Relaxed structures: YPt3As

Films of YPt3As with (100) faces were cut to different thicknesses. Each has the bulk's composition, and bare surfaces. Indices refer to the conventional cell of the ordered crystal (I4mm). The in-plane lattice was held at the bulk's, and all atoms relaxed.

YPt3As (I4mm), relaxed in r2SCAN+SOC:
{"group": "I4mm", "cell": {"a": 4.023, "c": 11.258}, "sites": [["As", "2a", 0, 0, 0.3776], ["Pt", "2a", 0, 0, 0.5849], ["Pt", "4b", 0, 0.5, 0.2515], ["Y", "2a", 0, 0, 0.0055]]}

The (100) surface of YPt3As (I4mm), 4.0 Å film, relaxed in r2SCAN:
10
Lattice="11.2697 0 0 0 4.0258 0 0 0 14.9973" pbc="T T F"
As 10.333 2.013 5.54
Pt 8.998 0 5.909
Pt 0.962 2.013 7.024
Y 4.951 2.013 6.976
Pt 8.239 2.013 7.437
Pt 2.604 0 7.56
Pt 6.596 0 7.974
Y 10.586 0 8.021
Pt 3.363 2.013 9.088
As 4.698 0 9.457

The (100) surface of YPt3As (I4mm), 4.0 Å film, relaxed in PBEsol:
10
Lattice="11.2277 0 0 0 3.996 0 0 0 14.9973" pbc="T T F"
As 10.225 1.998 5.669
Pt 8.887 0 6.035
Y 4.977 1.998 6.908
Pt 0.982 1.998 7.031
Pt 2.674 0 7.373
Pt 8.288 1.998 7.624
Pt 6.596 0 7.966
Y 10.59 0 8.09
Pt 3.273 1.998 8.963
As 4.612 0 9.329

The (100) surface of YPt3As (I4mm), 4.0 Å film, relaxed in r2SCAN+SOC:
10
Lattice="11.2585 0 0 0 4.0236 0 0 0 14.9973" pbc="T T F"
As 10.306 2.012 5.601
Pt 8.966 0 5.95
Y 4.957 2.012 6.94
Pt 0.978 2.012 7.044
Pt 2.613 0 7.519
Pt 8.242 2.012 7.479
Pt 6.607 0 7.954
Y 10.587 0 8.057
Pt 3.337 2.012 9.047
As 4.677 0 9.396

The (100) surface of YPt3As (I4mm), 6.0 Å film, relaxed in r2SCAN:
15
Lattice="11.2697 0 0 0 4.0258 0 0 0 16.9945" pbc="T T F"
As 9.385 2.013 5.465
Y 6.421 2.013 6.422
Pt 4.512 0 6.539
Pt 8.567 0 6.608
Pt 0.177 2.013 6.621
As 3.183 0 8.497
Pt 6.518 0 8.497
Y 10.866 0 8.497
Pt 2.008 2.013 8.497
Pt 8.484 2.013 8.497
Pt 8.567 0 10.386
Pt 0.177 2.013 10.373
Pt 4.512 0 10.455
Y 6.421 2.013 10.572
As 9.385 2.013 11.529

The (100) surface of YPt3As (I4mm), 6.0 Å film, relaxed in PBEsol:
15
Lattice="11.2277 0 0 0 3.996 0 0 0 16.9945" pbc="T T F"
As 9.327 1.998 5.427
Y 6.425 1.998 6.446
Pt 4.529 0 6.588
Pt 8.55 0 6.608
Pt 0.126 1.998 6.633
As 3.147 0 8.497
Pt 6.529 0 8.497
Y 10.819 0 8.497
Pt 1.949 1.998 8.497
Pt 8.49 1.998 8.497
Pt 4.529 0 10.407
Pt 8.55 0 10.386
Pt 0.126 1.998 10.362
Y 6.425 1.998 10.549
As 9.327 1.998 11.567

The (100) surface of YPt3As (I4mm), 6.0 Å film, relaxed in r2SCAN+SOC:
15
Lattice="11.2585 0 0 0 4.0236 0 0 0 16.9945" pbc="T T F"
As 9.382 2.012 5.471
Y 6.413 2.012 6.402
Pt 4.512 0 6.549
Pt 8.559 0 6.618
Pt 0.188 2.012 6.621
As 3.173 0 8.497
Pt 6.505 0 8.497
Y 10.851 0 8.497
Pt 1.998 2.012 8.497
Pt 8.457 2.012 8.497
Pt 4.512 0 10.445
Pt 8.559 0 10.377
Pt 0.188 2.012 10.374
Y 6.413 2.012 10.592
As 9.382 2.012 11.523

The (100) surface of YPt3As (I4mm), 8.0 Å film, relaxed in r2SCAN:
20
Lattice="11.2697 0 0 0 4.0258 0 0 0 18.9918" pbc="T T F"
As 10.049 2.013 5.986
Pt 1.064 2.013 6.52
Pt 2.896 0 6.747
Pt 8.942 0 6.692
Y 5.069 2.013 6.696
Pt 6.524 0 8.162
Pt 8.285 2.013 8.349
Y 0.178 0 8.358
Pt 2.809 2.013 8.682
As 4.247 0 8.806
As 9.882 2.013 10.186
Pt 8.444 0 10.309
Pt 2.65 0 10.643
Y 5.813 2.013 10.634
Pt 0.889 2.013 10.83
Pt 8.531 2.013 12.244
Y 10.704 0 12.296
Pt 3.307 2.013 12.299
Pt 6.698 0 12.472
As 4.414 0 13.006

The (100) surface of YPt3As (I4mm), 8.0 Å film, relaxed in PBEsol:
20
Lattice="11.2277 0 0 0 3.996 0 0 0 18.9918" pbc="T T F"
As 10.013 1.998 6.03
Pt 1.071 1.998 6.527
Pt 8.879 0 6.668
Y 5.043 1.998 6.74
Pt 2.845 0 6.808
Pt 6.514 0 8.169
Pt 8.269 1.998 8.325
Y 0.196 0 8.385
Pt 2.796 1.998 8.718
As 4.248 0 8.835
As 9.862 1.998 10.156
Pt 8.41 0 10.273
Y 5.81 1.998 10.606
Pt 2.655 0 10.667
Pt 0.901 1.998 10.823
Pt 8.459 1.998 12.183
Y 10.657 0 12.252
Pt 3.266 1.998 12.324
Pt 6.685 0 12.464
As 4.4 0 12.962

The (100) surface of YPt3As (I4mm), 8.0 Å film, relaxed in r2SCAN+SOC:
20
Lattice="11.2585 0 0 0 4.0236 0 0 0 18.9918" pbc="T T F"
As 10.049 2.012 5.992
Pt 1.078 2.012 6.508
Pt 8.939 0 6.713
Y 5.054 2.012 6.689
Pt 2.871 0 6.755
Pt 6.525 0 8.149
Y 0.187 0 8.373
Pt 8.274 2.012 8.36
Pt 2.789 2.012 8.682
As 4.248 0 8.795
As 9.877 2.012 10.197
Pt 8.418 0 10.31
Pt 2.644 0 10.631
Y 5.816 2.012 10.619
Pt 0.896 2.012 10.843
Pt 8.501 2.012 12.237
Y 10.683 0 12.303
Pt 3.309 2.012 12.279
Pt 6.707 0 12.484
As 4.419 0 13

The (100) surface of YPt3As (I4mm), 10.0 Å film, relaxed in r2SCAN:
25
Lattice="11.2697 0 0 0 4.0258 0 0 0 20.9891" pbc="T T F"
As 10.07 2.013 5.978
Pt 1.113 2.013 6.421
Pt 2.967 0 6.574
Y 5.094 2.013 6.594
Pt 8.986 0 6.839
Pt 6.557 0 8.174
Y 0.201 0 8.279
Pt 8.329 2.013 8.512
As 4.244 0 8.635
Pt 2.869 2.013 8.659
Pt 2.5 0 10.495
Pt 8.26 0 10.495
Pt 0.728 2.013 10.495
Y 5.926 2.013 10.495
As 9.699 2.013 10.495
Pt 2.869 2.013 12.33
As 4.244 0 12.354
Pt 8.329 2.013 12.477
Y 0.201 0 12.71
Pt 6.557 0 12.815
Pt 8.986 0 14.15
Pt 2.967 0 14.415
Y 5.094 2.013 14.395
Pt 1.113 2.013 14.568
As 10.07 2.013 15.011

The (100) surface of YPt3As (I4mm), 10.0 Å film, relaxed in PBEsol:
25
Lattice="11.2277 0 0 0 3.996 0 0 0 20.9891" pbc="T T F"
As 9.994 1.998 6.041
Pt 1.078 1.998 6.43
Pt 2.877 0 6.665
Y 5.119 1.998 6.678
Pt 8.894 0 6.802
Pt 6.559 0 8.211
Y 0.16 0 8.323
Pt 8.346 1.998 8.514
Pt 2.831 1.998 8.608
As 4.254 0 8.681
Pt 2.564 0 10.495
Pt 8.264 0 10.495
Pt 0.796 1.998 10.495
Y 5.924 1.998 10.495
As 9.724 1.998 10.495
As 4.254 0 12.308
Pt 2.831 1.998 12.381
Pt 8.346 1.998 12.475
Y 0.16 0 12.666
Pt 6.559 0 12.778
Pt 8.894 0 14.187
Pt 2.877 0 14.324
Y 5.119 1.998 14.311
Pt 1.078 1.998 14.559
As 9.994 1.998 14.948

The (100) surface of YPt3As (I4mm), 10.0 Å film, relaxed in r2SCAN+SOC:
25
Lattice="11.2585 0 0 0 4.0236 0 0 0 20.9891" pbc="T T F"
As 10.044 2.012 5.993
Pt 1.102 2.012 6.41
Pt 2.91 0 6.619
Y 5.108 2.012 6.618
Pt 8.956 0 6.824
Pt 6.566 0 8.179
Y 0.173 0 8.302
Pt 8.339 2.012 8.513
As 4.255 0 8.648
Pt 2.845 2.012 8.617
Pt 2.553 0 10.495
Pt 8.266 0 10.495
Pt 0.77 2.012 10.495
Y 5.938 2.012 10.495
As 9.723 2.012 10.495
As 4.255 0 12.341
Pt 2.845 2.012 12.372
Pt 8.339 2.012 12.476
Y 0.173 0 12.687
Pt 6.566 0 12.81
Pt 8.956 0 14.165
Pt 2.91 0 14.37
Y 5.108 2.012 14.371
Pt 1.102 2.012 14.579
As 10.044 2.012 14.997
